Relaxed structures from a DFT study of randomly placed C atoms on Si sites in CoSi2 (Fm-3m); 12.1 per 100 lattice sites, or 18% of the Si sites

They can include metastable forms, forms that only their symmetry keeps from distorting, and reference structures, such as a clean host or a free molecule. Many lattices were held, and may come from another functional. Learned potentials proposed many of the starting structures, and made any amorphous part.

A periodic cell (25 C, 69 Co and 113 Si atoms), relaxed in PBEsol with the lattice free:
207
Lattice="7.8168 7.8099 -5.3661 -10.2914 7.7187 -2.6232 -0.0663 7.5885 12.9921" pbc="T T T"
Si -3.75 14.25 -6.667
Si -1.205 14.269 -6.639
Co 0.099 10.292 -5.297
Co -2.564 13.025 -5.139
C -3.312 11.499 -4.408
C -1.223 9.313 -4.329
Si 3.831 8.917 -4.055
Si 6.44 9.072 -4.095
C -6.126 11.121 -4.073
Si -1.243 11.554 -4.025
Si 1.337 11.681 -3.988
Si 1.307 14.319 -4.015
Si -1.263 14.498 -3.99
Si 1.175 8.9 -3.925
Si 3.923 11.621 -3.946
Si 3.909 6.306 -3.753
C -4.109 8.684 -3.709
Si -3.883 14.283 -3.747
Si 1.047 6.434 -3.542
Co -0.893 7.742 -3.288
Co -2.703 9.969 -3.15
Co -4.646 11.948 -3.205
Co -7.65 10.69 -2.911
Co 5.237 7.758 -2.66
Co 2.631 10.245 -2.668
Co -0.126 13.013 -2.678
Co -2.309 5.567 -2.532
Co -5.218 7.761 -2.54
Co -2.677 15.994 -2.462
Si -5.79 13.955 -2.015
C -3.796 10.978 -1.825
C -3.699 14.348 -1.802
Co 3.377 5.129 -1.682
C 1.538 6.134 -1.725
Si -0.655 16.953 -1.749
C -1.453 6.965 -1.564
Si 6.496 9.212 -1.595
Si -1.318 8.975 -1.508
Si -1.499 11.555 -1.546
Si 1.287 11.636 -1.474
Si -3.909 3.876 -1.37
Si 1.124 4.323 -1.374
Si 1.301 8.918 -1.436
Si -3.8 8.984 -1.36
Si -9.041 9.246 -1.441
Si -6.479 9.21 -1.36
Si 4.023 11.568 -1.375
Si -1.651 14.174 -1.441
Si 1.284 14.258 -1.413
C 4.315 6.761 -1.307
Si 3.94 8.99 -1.305
Si -6.62 11.872 -1.283
Si -1.358 3.92 -1.213
Si -6.499 6.462 -1.233
Si -3.871 6.476 -1.225
C 0.942 16.119 -1.086
C -4.023 16.555 -1.091
Co -3.462 12.585 -0.982
Co -2.604 17.759 -0.555
Co -0.515 5.87 -0.358
Co 2.587 7.315 -0.385
Co -4.918 10.556 -0.283
Co -0.099 10.277 -0.198
Co -4.841 15.014 -0.211
Co 2.651 12.93 -0.125
Co 0.031 0.058 -0.014
Co -2.674 2.584 0.018
Co -7.801 7.955 -0.008
Co -5.123 5.166 0.085
Co -2.303 7.693 0.095
Co 5.572 10.103 0.208
Co -0.566 15.562 0.223
Si 1.477 16.697 0.686
Si -1.915 13.858 0.92
C -1.66 16.956 0.939
Si -1.28 19.199 0.852
C -1.072 9.063 0.952
Si 1.093 4.029 1.058
C -1.685 6.149 1.108
Si 1.168 8.823 1.099
Si -3.484 11.548 1.135
Si 1.403 11.5 1.052
Si -6.199 11.73 1.116
Si -6.627 14.106 1.14
Si -3.751 16.586 1.079
Si 3.972 8.761 1.218
Si -3.856 9.041 1.228
Si -9.183 9.277 1.161
Si 3.927 11.463 1.204
Si 1.161 14.174 1.241
Si 3.975 14.242 1.164
Si 1.311 6.378 1.286
Si -6.381 9.201 1.276
Si -1.048 11.677 1.315
Si 6.482 11.861 1.3
C -1.805 3.438 1.418
Si -3.753 6.403 1.385
C -3.531 14.604 1.489
Co -0.636 7.501 1.884
Co -0.206 17.61 1.953
Co -4.736 13.139 2.139
Co -7.895 10.789 2.164
Co -2.128 10.017 2.342
Co 2.612 15.583 2.3
Co -2.494 20.488 2.28
Co -0.325 2.93 2.386
Co 2.497 10.087 2.44
Co -2.042 15.732 2.382
Co -5.173 17.825 2.356
Co -2.241 4.984 2.57
Co 5.038 12.892 2.565
Co -5.11 7.806 2.676
Co -0.359 13.345 2.787
Co 2.08 4.912 2.985
Si -1.167 19.164 3.549
Si -6.295 11.581 3.637
Si 1.266 11.738 3.58
Si -3.517 14.335 3.599
Si 0.639 6.546 3.692
Si 6.398 11.483 3.736
Si -9.215 11.737 3.694
Si -3.657 11.664 3.651
Si -6.249 14.057 3.68
Si 6.462 14.175 3.726
Si -3.71 16.758 3.709
Si -3.786 19.222 3.722
Si 3.839 8.762 3.751
Si -3.508 8.908 3.825
Si 3.759 11.542 3.818
Si 1.345 14.452 3.79
Si -6.424 16.562 3.789
C 0.851 3.695 3.885
Si -3.706 6.362 3.942
Si -1.012 8.825 3.883
Si -1.135 11.434 3.865
Si 3.73 14.157 3.855
C -1.47 14.543 3.862
C -1.239 6.127 4.039
Si -0.832 16.622 4.004
Si 1.318 9.053 4.062
Si -1.01 4.104 4.288
C 0.96 16.24 4.435
Co -4.944 10.265 4.863
Co -7.719 12.824 4.932
Co -2.247 13.106 5.025
Co -4.976 15.35 5.01
Co 2.44 17.769 4.965
Co 0.043 20.494 4.987
Co 5.162 15.405 5.067
Co -2.36 17.95 5.053
Co 2.153 7.289 5.312
Co -2.157 7.477 5.31
Co 2.252 12.884 5.328
Co 0.465 10.727 5.457
Co -0.256 14.751 5.463
Co -0.29 5.872 5.822
Si -6.486 11.36 6.287
Si -3.804 11.594 6.271
Si -6.398 14.042 6.322
Si -3.762 16.695 6.254
Si -3.747 8.973 6.389
Si -1.127 9.184 6.442
Si 3.86 11.48 6.363
Si 3.944 14.044 6.434
Si -9.007 14.05 6.355
Si 6.491 14.062 6.358
C 1.323 14.267 6.396
Si 1.244 16.426 6.404
Si 3.783 16.581 6.411
Si -3.725 19.2 6.421
Si 1.322 19.222 6.37
Si -1.206 19.326 6.395
Si -1.263 11.663 6.453
Si -3.843 14.112 6.506
Si -6.243 16.575 6.486
Si -1.3 16.576 6.504
Si 1.387 9.022 6.59
C 1.803 11.377 6.632
C 1.272 6.339 6.823
C -1.678 6.38 6.971
Si -1.497 14.176 7.199
Co 0.633 12.779 7.255
Co -0.098 7.557 7.6
Co -2.534 10.384 7.727
Co -5.173 12.701 7.69
Co -7.691 15.341 7.69
Co 5.162 12.688 7.77
Co 2.354 14.946 7.818
Co 2.781 10.257 7.914
Co -2.815 15.829 8.072
Co -4.665 17.745 8.057
C -0.815 13.479 8.801
Si -6.52 11.299 8.896
Si -3.826 8.954 8.997
Si 1.38 11.502 9.025
Si -9.041 14.027 9.018
Si -1.326 8.927 9.067
Si 1.254 8.91 9.061
Si -3.925 11.481 9.128
Si -1.268 11.65 9.067
Si -6.486 13.976 9.059
Si -3.946 14.114 9.098
Si -6.449 16.653 9.054
Si 4.043 11.425 9.419
Co -0.015 10.345 10.356
Si 1.26 8.946 11.629
Si -1.336 8.948 11.654
